Relaxed structures from a DFT study of these cases:
- an O vacancy with added 2 H near the interface of amorphous HfO2 on amorphous In3GaZn2O8
- an O vacancy near the interface of amorphous HfO2 on amorphous In3GaZn2O8

They can include metastable forms and reference structures, such as a clean host or a free molecule. Learned potentials proposed many of the starting structures, and made any amorphous part.

A periodic cell (Ga10H2Hf40In30O159Zn20), relaxed in r2SCAN:
261
Lattice="11 0 0 0 11 0 0 0 26.6804" pbc="T T T"
O 4.341 5.701 0.325
In 1.732 9.25 0.305
O 5.075 10.952 0.483
Ga 0.823 4.069 0.739
O 3.487 8.232 0.713
O 10.478 5.359 0.873
In 9.603 1.818 0.955
Zn 5.056 1.828 1.069
O 0.423 7.737 1.11
O 6.975 5.265 1.42
Zn 6.901 7.369 1.429
O 8.852 7.319 1.55
O 7.416 9.639 1.471
In 9.623 9.361 1.813
O 0.531 2.603 1.879
O 0.705 10.173 1.92
O 1.925 5.014 2.001
In 4.843 9.485 1.983
In 3.663 6.459 2.116
In 1.804 0.949 2.151
In 8.864 5.248 2.318
Zn 7.239 0.355 2.373
O 3.538 2.148 2.376
Ga 0.742 6.44 2.419
O 9.241 0.378 2.474
O 6.364 2.204 2.533
Zn 5.927 4.075 2.49
O 9.092 3.178 2.728
O 5.388 7.577 2.744
O 3.131 10.39 2.962
Zn 3.011 3.757 3.337
O 2.133 7.306 3.306
O 4.577 4.983 3.48
O 5.792 10.644 3.564
O 10.516 5.848 3.656
Zn 4.321 0.891 3.763
In 1.571 9.211 3.79
O 10.287 9.043 3.896
Zn 7.745 2.404 3.956
In 10.938 3.43 3.954
O 0.703 1.287 4.19
O 7.877 5.605 4.21
In 9.979 0.099 4.525
In 5.77 6.559 4.657
In 9.251 7.347 4.699
O 8.024 0.661 4.933
O 1.834 3.795 4.874
O 7.282 8.053 4.919
O 3.541 1.402 5.399
In 6.66 9.909 5.363
O 7.032 3.074 5.646
O 9.761 3.659 5.647
O 3.878 6.873 5.744
Ga 8.061 4.641 5.833
O 1.899 9.15 5.851
In 1.569 1.478 6.155
In 2.595 5.248 6.198
O 6.295 5.457 6.348
O 4.759 9.709 6.399
O 10.77 0.132 6.505
O 9.891 8.016 6.564
Ga 3.426 8.416 6.614
Ga 4.247 0.448 6.802
Zn 5.463 3.57 6.802
In 7.633 1.435 6.934
Zn 0.326 9.241 6.96
O 7.503 10.362 7.23
O 5.564 1.564 7.403
O 8.787 5.383 7.419
O 0.984 5.578 7.427
O 3.771 4.143 7.469
In 10.521 4.039 7.663
O 2.73 0.474 7.827
O 0.837 2.37 7.947
Ga 9.126 7.124 7.929
O 9.048 2.347 8.106
Zn 6.461 6.051 8.133
O 2.986 8.103 8.446
In 10.343 0.626 8.527
O 6.346 4.074 8.774
O 7.531 7.592 8.775
O 0.544 9.782 8.878
Zn 1.379 6.686 8.958
In 7.037 9.71 9.114
O 10.388 7.04 9.281
Zn 5.377 1.303 9.372
Zn 2.135 2.091 9.356
In 2.65 10.018 9.375
In 4.344 4.478 9.472
O 4.886 10.376 9.649
O 7.238 1.134 9.717
O 5.316 6.426 9.746
O 9.09 10.031 9.737
In 7.982 3.333 9.763
O 9.998 4.28 9.814
O 4.009 2.487 9.919
O 2.677 5.63 10.172
Ga 10.536 8.798 10.246
O 10.425 1.24 10.499
In 3.693 7.438 10.554
O 2.331 0.533 10.742
O 1.319 7.888 10.734
Ga 9.759 5.931 10.79
In 6.956 7.079 11.036
In 8.531 0.544 11.224
O 1.633 3.004 11.214
O 7.969 5.273 11.24
O 6.624 9.137 11.199
O 9.144 7.674 11.317
In 10.582 3.071 11.575
Ga 5.094 10.138 11.594
O 3.487 9.136 11.727
Zn 0.738 0.394 11.759
O 8.465 2.668 11.77
In 3.583 1.957 11.936
In 2.046 4.863 12.042
O 10.847 9.694 12.055
O 3.999 4.061 12.212
O 10.868 5.274 12.187
O 5.446 0.905 12.271
O 5.219 6.814 12.472
In 1.419 8.376 12.762
Zn 8.092 4.202 12.934
O 10.818 1.515 13.142
In 9.137 8.773 13.071
O 8.183 10.736 13.098
Ga 4.983 5.168 13.237
O 2.176 6.453 13.506
O 2.66 1 13.591
O 5.223 9.894 13.72
O 6.42 4.2 13.824
O 10.703 7.6 13.904
O 7.625 7.692 13.943
Zn 5.755 8.041 13.907
O 1.155 3.881 13.998
H 9.257 4.248 14.1
Hf 6.352 0.473 14.216
Hf 0.153 5.694 14.329
Zn 3.401 10.344 14.346
Zn 9.699 0.571 14.441
Hf 1.227 1.98 14.604
O 2.229 8.791 14.729
O 4.313 5.347 15.015
O 5.18 1.975 15.097
O 0.42 0.006 15.4
O 8.07 0.523 15.41
Hf 3.091 6.987 15.402
Zn 8.154 6.8 15.482
O 10.345 2.399 15.724
O 4.865 8.001 15.667
Hf 5.756 3.925 15.764
O 9.777 5.779 15.845
O 1.433 5.946 15.995
O 2.387 2.365 16.23
O 5.846 10.815 16.19
O 3.087 10.744 16.295
O 7.417 2.838 16.419
O 7.019 5.408 16.394
H 10.433 1.839 16.511
Hf 9.12 3.972 16.558
Hf 1.34 9.772 16.648
Hf 4.308 1.237 16.857
O 7.619 7.97 17.014
Hf 5.776 8.98 17.178
Hf 7.751 0.937 17.325
O 4.566 3.444 17.333
O 2.522 7.858 17.349
O 10.768 8.251 17.363
O 0.109 4.168 17.592
O 9.465 10.716 17.673
Hf 2.012 3.348 17.901
Hf 0.797 6.53 17.858
O 9.258 2.137 18.187
O 5.908 1.303 18.314
O 8.646 4.738 18.273
Hf 9.021 8.824 18.333
Hf 7.03 6.095 18.353
O 5.319 7.415 18.429
O 4.483 9.921 18.517
O 7.209 10.046 18.507
O 1.265 10.683 18.457
O 3.333 1.893 18.677
O 2.225 5.181 18.785
O 0.868 2.154 19.084
Hf 10.478 0.564 19.254
O 5.967 4.83 19.297
Hf 3.62 8.167 19.41
Hf 5.211 3.022 19.454
Hf 10.1 3.694 19.468
O 8.339 7.208 19.483
O 10.698 5.875 19.551
O 1.486 7.684 19.712
O 10.019 9.476 19.98
Hf 5.896 10.719 20.043
Hf 2.496 0.677 20.101
O 6.82 2.464 20.478
O 4.506 1.048 20.72
O 9.828 1.944 20.691
O 8.736 4.493 20.737
Hf 1.543 5.75 20.729
O 3.626 6.606 20.703
O 2.701 9.7 20.714
O 5.081 9.053 20.901
O 0.627 0.172 21.005
O 4.264 3.707 21.134
O 0.511 3.973 21.051
Hf 9.292 6.346 21.172
Hf 0.694 9.068 21.216
O 7.347 10.664 21.363
O 2.28 1.915 21.716
O 0.116 6.973 21.893
Hf 7.499 3.475 21.997
Hf 0.294 2.113 22.134
O 8.027 7.617 22.082
Hf 4.417 5.499 22.26
O 6.425 5.194 22.365
O 2.27 5.63 22.587
Hf 3.915 9.116 22.614
Hf 4.144 2.147 22.661
Hf 8.214 9.532 22.663
O 1.972 8.555 22.812
O 10.234 9.389 22.781
O 4.177 0.024 23.096
O 8.867 5.371 23.072
O 6.193 2.34 23.215
O 8.934 2.598 23.244
O 4.841 7.358 23.265
O 4.049 4.039 23.625
O 0.597 0.663 23.728
O 0.462 3.245 23.812
Hf 7.259 6.591 23.818
Hf 1.355 6.878 23.882
O 7.283 8.653 24.249
O 8.635 10.923 24.218
Hf 9.742 4.188 24.542
O 3.224 1.835 24.55
Hf 7.529 1.68 24.666
Hf 10.505 10.228 24.717
O 3.78 9.17 24.829
O 6.136 0.175 24.892
O 10.931 5.895 24.899
O 5.754 5.763 24.986
O 2.811 6.294 25.06
O 0.596 8.491 25.24
Hf 4.121 0.099 25.257
Hf 1.185 1.855 25.304
O 8.026 3.511 25.43
O 8.401 6.26 25.478
Hf 3.865 4.274 25.606
Hf 4.498 7.359 25.619
Hf 7.27 9.89 26.093
O 10.836 0.533 26.207
O 10.584 3.085 26.166
O 9.28 9.136 26.199
O 5.297 3.093 26.322
O 2.155 3.503 26.27
Zn 6.75 4.648 26.306
O 2.376 0.276 26.448
Hf 10.022 7.099 26.361
O 6.075 8.245 26.529
O 7.933 0.955 26.598

A periodic cell (Ga10H2Hf40In30O159Zn20), relaxed in r2SCAN:
261
Lattice="11 0 0 0 11 0 0 0 26.6804" pbc="T T T"
O 4.355 5.697 0.334
In 1.74 9.242 0.311
O 5.085 10.947 0.484
Ga 0.824 4.064 0.74
O 3.495 8.226 0.718
O 10.478 5.351 0.872
In 9.606 1.814 0.954
Zn 5.062 1.821 1.078
O 0.433 7.726 1.111
O 6.983 5.256 1.413
Zn 6.904 7.355 1.432
O 8.856 7.315 1.545
O 7.422 9.642 1.475
In 9.624 9.36 1.813
O 0.534 2.596 1.874
O 0.706 10.167 1.917
O 1.928 5.009 2.001
In 4.851 9.48 1.986
In 1.807 0.944 2.142
In 3.666 6.455 2.122
In 8.868 5.245 2.319
Zn 7.244 0.352 2.391
O 3.542 2.142 2.38
Ga 0.748 6.435 2.426
O 9.246 0.377 2.472
O 6.378 2.205 2.526
Zn 5.931 4.075 2.494
O 9.1 3.176 2.725
O 5.394 7.572 2.747
O 3.132 10.383 2.958
Zn 3.017 3.749 3.344
O 2.138 7.303 3.312
O 4.58 4.979 3.484
O 5.79 10.641 3.569
O 10.517 5.846 3.657
Zn 4.312 0.879 3.771
In 1.57 9.209 3.79
O 10.286 9.041 3.891
Zn 7.753 2.409 3.953
In 10.942 3.426 3.955
O 0.706 1.286 4.187
O 7.873 5.607 4.204
In 9.98 0.097 4.524
In 5.767 6.562 4.662
In 9.248 7.348 4.695
O 8.023 0.661 4.925
O 1.834 3.799 4.875
O 7.281 8.054 4.925
O 3.541 1.406 5.403
In 6.66 9.91 5.37
O 7.026 3.079 5.636
O 9.755 3.658 5.642
O 3.875 6.878 5.745
Ga 8.057 4.645 5.828
O 1.897 9.157 5.85
In 1.565 1.476 6.153
In 2.593 5.251 6.203
O 6.293 5.459 6.348
O 4.757 9.716 6.399
O 10.762 0.137 6.503
O 9.886 8.028 6.555
Ga 3.424 8.423 6.613
Ga 4.245 0.454 6.811
Zn 5.46 3.574 6.801
In 7.633 1.444 6.921
Zn 0.322 9.247 6.956
O 7.502 10.375 7.234
O 5.566 1.57 7.402
O 8.786 5.395 7.406
O 0.977 5.59 7.424
O 3.77 4.148 7.472
In 10.516 4.047 7.656
O 2.719 0.476 7.822
O 0.828 2.377 7.935
Ga 9.114 7.139 7.917
O 9.041 2.351 8.101
Zn 6.463 6.054 8.134
O 2.982 8.114 8.443
In 10.331 0.63 8.527
O 6.348 4.072 8.769
O 7.525 7.605 8.768
O 0.525 9.786 8.873
Zn 1.369 6.707 8.95
In 7.03 9.721 9.117
Zn 2.134 2.095 9.335
O 10.372 7.053 9.271
Zn 5.385 1.322 9.374
In 2.629 10.023 9.374
In 4.352 4.477 9.478
O 4.875 10.398 9.629
O 7.239 1.155 9.746
O 5.325 6.426 9.743
O 9.074 10.043 9.748
In 7.979 3.33 9.765
O 9.986 4.285 9.803
O 4 2.485 9.911
O 2.682 5.651 10.144
Ga 10.517 8.809 10.25
O 10.42 1.243 10.496
In 3.705 7.447 10.54
O 2.309 0.541 10.731
O 1.302 7.899 10.723
Ga 9.747 5.947 10.764
In 6.951 7.093 11.051
In 8.541 0.559 11.249
O 1.634 3.027 11.171
O 7.962 5.288 11.217
O 6.576 9.133 11.183
O 9.137 7.689 11.325
In 10.591 3.073 11.554
Ga 5.067 10.166 11.566
O 3.466 9.152 11.7
Zn 0.742 0.403 11.791
O 8.473 2.696 11.791
In 3.547 1.96 11.932
In 2.07 4.875 12.002
O 10.884 5.299 12.141
O 10.828 9.706 12.054
O 4.028 4.064 12.161
O 5.419 0.918 12.268
O 5.146 6.816 12.446
In 1.407 8.402 12.746
Zn 8.091 4.246 12.917
O 10.817 1.525 13.127
In 9.116 8.801 13.088
O 8.101 10.719 13.081
Ga 4.964 5.169 13.228
O 2.14 6.472 13.48
O 2.593 1.023 13.573
O 5.163 9.913 13.716
O 7.546 7.67 13.828
Zn 5.668 8.075 13.843
O 1.242 3.944 13.928
O 6.444 4.293 13.857
O 10.681 7.609 13.899
H 9.297 4.41 14.053
Hf 6.345 0.453 14.193
Hf 0.151 5.701 14.234
Zn 3.34 10.398 14.307
Zn 9.742 0.736 14.591
Hf 1.171 2.082 14.638
O 2.233 8.789 14.719
O 4.233 5.302 14.986
O 5.179 1.963 15.094
O 8.063 0.512 15.403
Zn 7.748 6.733 15.399
Hf 3.062 6.977 15.387
O 0.431 10.979 15.403
O 10.387 2.511 15.572
O 4.863 7.96 15.654
Hf 5.703 3.916 15.768
O 9.61 5.854 15.77
O 1.335 6.013 15.973
O 2.429 2.368 16.218
O 5.855 10.796 16.19
O 3.097 10.728 16.289
O 7.42 2.854 16.386
H 9.896 6.585 16.359
Hf 9.212 3.775 16.534
O 6.779 5.471 16.46
Hf 1.363 9.786 16.618
Hf 4.317 1.216 16.856
O 7.615 7.958 16.993
Hf 5.768 8.952 17.175
Hf 7.75 0.914 17.313
O 10.684 8.086 17.342
O 4.564 3.434 17.364
O 2.548 7.835 17.354
O 0.153 4.201 17.588
O 9.449 10.701 17.682
Hf 2.03 3.323 17.899
Hf 0.912 6.53 17.934
O 9.248 2.176 18.14
O 8.693 4.788 18.187
O 5.917 1.296 18.308
Hf 9.002 8.799 18.346
Hf 7.046 6.048 18.4
O 1.263 10.665 18.447
O 5.335 7.414 18.463
O 4.487 9.917 18.522
O 7.198 10.028 18.503
O 3.336 1.855 18.672
O 2.275 5.138 18.826
O 0.873 2.157 19.079
Hf 10.493 0.574 19.212
Hf 10.102 3.722 19.447
O 5.987 4.797 19.361
Hf 5.206 2.997 19.472
O 8.341 7.213 19.509
Hf 3.666 8.166 19.451
O 10.732 5.876 19.578
O 1.53 7.668 19.729
O 10.053 9.448 19.959
Hf 5.905 10.722 20.041
Hf 2.494 0.668 20.111
O 6.822 2.418 20.48
O 4.506 1.044 20.724
O 9.821 1.952 20.65
O 8.709 4.508 20.692
O 3.645 6.596 20.739
O 2.703 9.704 20.734
Hf 1.563 5.723 20.772
O 5.085 9.053 20.912
O 0.612 0.174 20.99
O 0.497 3.966 21.064
O 4.262 3.694 21.153
Hf 9.311 6.341 21.183
Hf 0.698 9.068 21.222
O 7.357 10.64 21.357
O 2.273 1.906 21.723
O 0.14 6.965 21.909
Hf 7.513 3.455 21.978
Hf 0.273 2.101 22.124
O 8.041 7.604 22.095
Hf 4.438 5.486 22.286
O 6.442 5.174 22.379
O 2.283 5.609 22.62
Hf 3.919 9.111 22.634
Hf 4.143 2.139 22.67
Hf 8.217 9.52 22.67
O 1.98 8.552 22.825
O 10.24 9.381 22.777
O 4.183 0.019 23.103
O 8.89 5.355 23.055
O 6.202 2.329 23.203
O 8.951 2.582 23.218
O 4.852 7.353 23.278
O 4.064 4.026 23.645
O 0.595 0.654 23.722
O 0.466 3.232 23.806
Hf 7.273 6.578 23.823
Hf 1.365 6.877 23.898
O 8.643 10.914 24.213
O 7.287 8.642 24.256
Hf 9.754 4.182 24.537
O 3.221 1.823 24.554
Hf 7.537 1.669 24.652
Hf 10.511 10.221 24.719
O 3.789 9.165 24.838
O 6.141 0.17 24.89
O 10.942 5.885 24.905
O 5.765 5.758 24.992
O 2.82 6.293 25.078
O 0.6 8.483 25.245
Hf 4.126 0.096 25.266
Hf 1.185 1.851 25.297
O 8.025 3.505 25.4
O 8.419 6.243 25.469
Hf 3.866 4.272 25.621
Hf 4.512 7.353 25.626
Hf 7.274 9.889 26.099
O 10.841 0.527 26.203
O 10.584 3.08 26.161
O 9.284 9.13 26.199
O 5.297 3.085 26.329
O 2.154 3.497 26.269
Zn 6.755 4.626 26.305
Hf 10.03 7.093 26.366
O 2.381 0.269 26.455
O 6.084 8.242 26.538
O 7.942 0.954 26.586

A periodic cell (Ga10H2Hf40In30O159Zn20, charge +3, net moment 1 μB), relaxed in r2SCAN:
261
Lattice="11 0 0 0 11 0 0 0 26.6804" pbc="T T T"
In 1.741 9.252 0.305
O 4.377 5.723 0.352
O 5.101 10.974 0.516
O 3.49 8.246 0.743
Ga 0.842 4.077 0.751
O 10.514 5.383 0.914
In 9.628 1.826 0.959
Zn 5.077 1.849 1.072
O 0.422 7.77 1.139
O 7 5.281 1.434
Zn 6.916 7.377 1.448
O 7.442 9.645 1.496
O 8.866 7.331 1.597
In 9.637 9.38 1.813
O 0.573 2.611 1.91
O 0.718 10.19 1.942
O 1.945 5.027 2.01
In 4.864 9.488 1.981
In 1.86 0.946 2.05
In 3.667 6.481 2.127
Zn 7.236 0.392 2.31
In 8.883 5.251 2.329
O 3.565 2.153 2.389
Ga 0.746 6.444 2.421
O 9.252 0.397 2.483
O 6.396 2.238 2.529
Zn 5.922 4.096 2.466
O 9.129 3.186 2.746
O 5.394 7.589 2.777
O 3.142 10.397 2.963
Zn 3.022 3.769 3.308
O 2.132 7.306 3.328
O 4.592 4.993 3.491
O 5.801 10.676 3.556
O 10.525 5.873 3.674
Zn 4.302 0.883 3.775
In 1.581 9.219 3.761
Zn 7.76 2.405 3.943
In 10.972 3.414 3.949
O 10.297 9.068 3.911
O 0.702 1.288 4.222
O 7.901 5.616 4.223
In 9.98 0.115 4.512
In 5.782 6.558 4.656
In 9.257 7.356 4.669
O 1.851 3.83 4.841
O 8.031 0.659 4.926
O 7.295 8.058 4.92
In 6.655 9.912 5.324
O 3.527 1.383 5.417
O 7.054 3.07 5.639
O 9.787 3.653 5.633
Ga 8.081 4.633 5.825
O 3.878 6.874 5.751
O 1.895 9.174 5.828
In 1.564 1.389 6.167
In 2.606 5.246 6.177
O 6.305 5.453 6.334
O 4.761 9.699 6.377
O 10.747 0.087 6.504
O 9.901 7.969 6.547
Ga 3.414 8.423 6.599
Ga 4.25 0.429 6.813
Zn 5.473 3.561 6.776
In 7.632 1.417 6.91
Zn 0.323 9.203 6.949
O 7.491 10.348 7.196
O 5.57 1.554 7.38
O 3.783 4.14 7.441
O 8.792 5.342 7.428
O 1 5.562 7.416
In 10.548 4.019 7.636
O 2.728 0.428 7.831
O 0.841 2.336 7.923
Ga 9.118 7.095 7.911
O 9.073 2.311 8.054
Zn 6.452 6.035 8.12
O 2.975 8.098 8.426
In 10.341 0.586 8.521
O 6.341 4.042 8.739
O 7.523 7.578 8.745
Zn 1.376 6.681 8.942
O 0.542 9.749 8.871
In 7.019 9.688 9.068
Zn 2.131 2.067 9.337
O 10.377 7.016 9.266
Zn 5.391 1.317 9.358
In 4.347 4.462 9.445
In 2.655 9.988 9.4
O 4.912 10.39 9.606
O 7.256 1.133 9.681
In 8.008 3.3 9.669
O 5.312 6.411 9.725
O 9.075 10 9.698
O 10.002 4.247 9.793
O 4.003 2.478 9.899
O 2.676 5.608 10.136
Ga 10.521 8.77 10.231
O 10.393 1.216 10.484
In 3.691 7.394 10.565
O 2.309 0.535 10.723
O 1.307 7.84 10.732
Ga 9.737 5.903 10.761
In 6.94 7.088 11.025
O 7.916 5.256 11.114
In 8.511 0.486 11.201
O 1.615 2.995 11.178
O 6.624 9.142 11.162
O 9.123 7.639 11.306
In 10.566 3.044 11.565
O 3.477 9.159 11.604
Ga 5.099 10.152 11.562
Zn 0.721 0.38 11.746
O 8.439 2.638 11.718
In 3.572 1.953 11.917
In 2.029 4.843 11.997
O 10.826 9.672 12.017
O 5.452 0.919 12.244
O 3.993 4.059 12.191
O 10.815 5.236 12.184
O 5.153 6.829 12.437
Zn 7.788 4.115 12.701
In 1.405 8.38 12.744
O 10.806 1.509 13.121
In 9.121 8.73 13.073
O 8.189 10.699 13.089
Ga 4.878 5.21 13.262
O 2.187 6.447 13.453
O 2.651 0.991 13.561
O 5.191 9.902 13.668
H 9.002 4.248 13.89
O 6.373 4.31 13.862
O 7.573 7.633 13.866
O 10.696 7.612 13.915
Zn 5.719 8.062 13.878
O 1.152 3.871 13.972
Hf 6.327 0.481 14.221
Hf 0.223 5.714 14.274
Zn 3.391 10.355 14.348
Zn 9.691 0.532 14.411
Hf 1.23 1.967 14.594
O 2.24 8.786 14.676
O 4.217 5.335 15.026
O 5.164 1.975 15.102
O 9.466 5.329 15.255
O 8.052 0.581 15.381
Zn 7.937 6.686 15.432
Hf 3.07 7.029 15.421
O 0.412 10.981 15.369
O 10.366 2.348 15.713
O 4.861 7.997 15.652
Hf 5.676 3.943 15.812
O 1.323 6.044 15.985
O 2.377 2.346 16.222
O 5.839 10.799 16.17
O 3.071 10.725 16.286
H 10.454 1.709 16.437
O 7.369 2.861 16.44
O 6.813 5.469 16.469
Hf 9.119 3.839 16.629
Hf 1.315 9.783 16.671
Hf 4.284 1.211 16.872
O 7.64 7.96 16.982
Hf 5.784 8.967 17.181
Hf 7.727 0.922 17.319
O 2.531 7.881 17.34
O 4.5 3.453 17.361
O 10.758 8.227 17.364
O 0.12 4.201 17.571
O 9.458 10.746 17.673
Hf 2.025 3.35 17.897
Hf 0.863 6.574 17.934
O 9.224 2.186 18.177
O 8.718 4.88 18.199
O 5.896 1.305 18.307
Hf 9.019 8.827 18.334
Hf 7.017 6.111 18.408
O 5.33 7.433 18.458
O 4.494 9.934 18.511
O 7.204 10.049 18.488
O 1.244 10.711 18.451
O 3.317 1.868 18.678
O 2.244 5.176 18.805
O 0.851 2.191 19.086
Hf 10.464 0.59 19.269
O 5.998 4.797 19.327
Hf 5.199 3.01 19.482
Hf 10.136 3.747 19.485
O 8.342 7.254 19.512
Hf 3.657 8.197 19.465
O 10.728 5.901 19.582
O 1.525 7.699 19.727
O 10.043 9.493 19.965
Hf 5.9 10.742 20.049
Hf 2.485 0.697 20.132
O 6.811 2.423 20.489
O 4.498 1.057 20.734
O 9.819 1.99 20.69
O 8.707 4.529 20.694
O 3.646 6.611 20.733
O 2.692 9.728 20.739
Hf 1.57 5.762 20.771
O 5.069 9.073 20.912
O 0.608 0.201 21.016
O 0.508 3.997 21.079
O 4.27 3.714 21.161
Hf 9.302 6.368 21.189
Hf 0.689 9.089 21.239
O 7.355 10.651 21.36
O 2.275 1.933 21.743
O 0.135 6.994 21.908
Hf 7.516 3.465 21.981
O 8.035 7.628 22.112
Hf 0.28 2.128 22.152
Hf 4.439 5.505 22.294
O 6.446 5.191 22.386
O 2.287 5.639 22.625
Hf 3.912 9.136 22.646
Hf 4.149 2.158 22.685
Hf 8.204 9.543 22.692
O 1.973 8.577 22.838
O 10.226 9.409 22.795
O 4.197 0.039 23.124
O 8.897 5.378 23.071
O 6.209 2.351 23.227
O 8.944 2.609 23.252
O 4.837 7.379 23.293
O 0.597 0.675 23.742
O 4.063 4.045 23.657
O 0.468 3.258 23.835
Hf 7.282 6.59 23.831
Hf 1.371 6.894 23.908
O 7.283 8.652 24.287
O 8.632 10.93 24.253
O 3.221 1.832 24.573
Hf 9.748 4.209 24.556
Hf 7.533 1.7 24.681
Hf 10.509 10.245 24.729
O 6.142 0.192 24.922
O 10.947 5.909 24.928
O 3.769 9.191 24.866
O 5.768 5.786 25.001
O 2.821 6.312 25.104
Hf 4.136 0.117 25.284
Hf 1.192 1.883 25.303
O 0.603 8.507 25.262
O 8.048 3.515 25.457
O 8.423 6.25 25.498
Hf 3.877 4.302 25.633
Hf 4.515 7.377 25.629
Hf 7.281 9.899 26.11
O 10.86 0.548 26.226
O 10.602 3.11 26.198
O 9.293 9.146 26.228
O 5.315 3.12 26.345
O 2.178 3.504 26.297
Zn 6.771 4.669 26.312
Hf 10.036 7.111 26.38
O 2.401 0.303 26.525
O 7.938 0.967 26.638
O 6.065 8.278 26.584
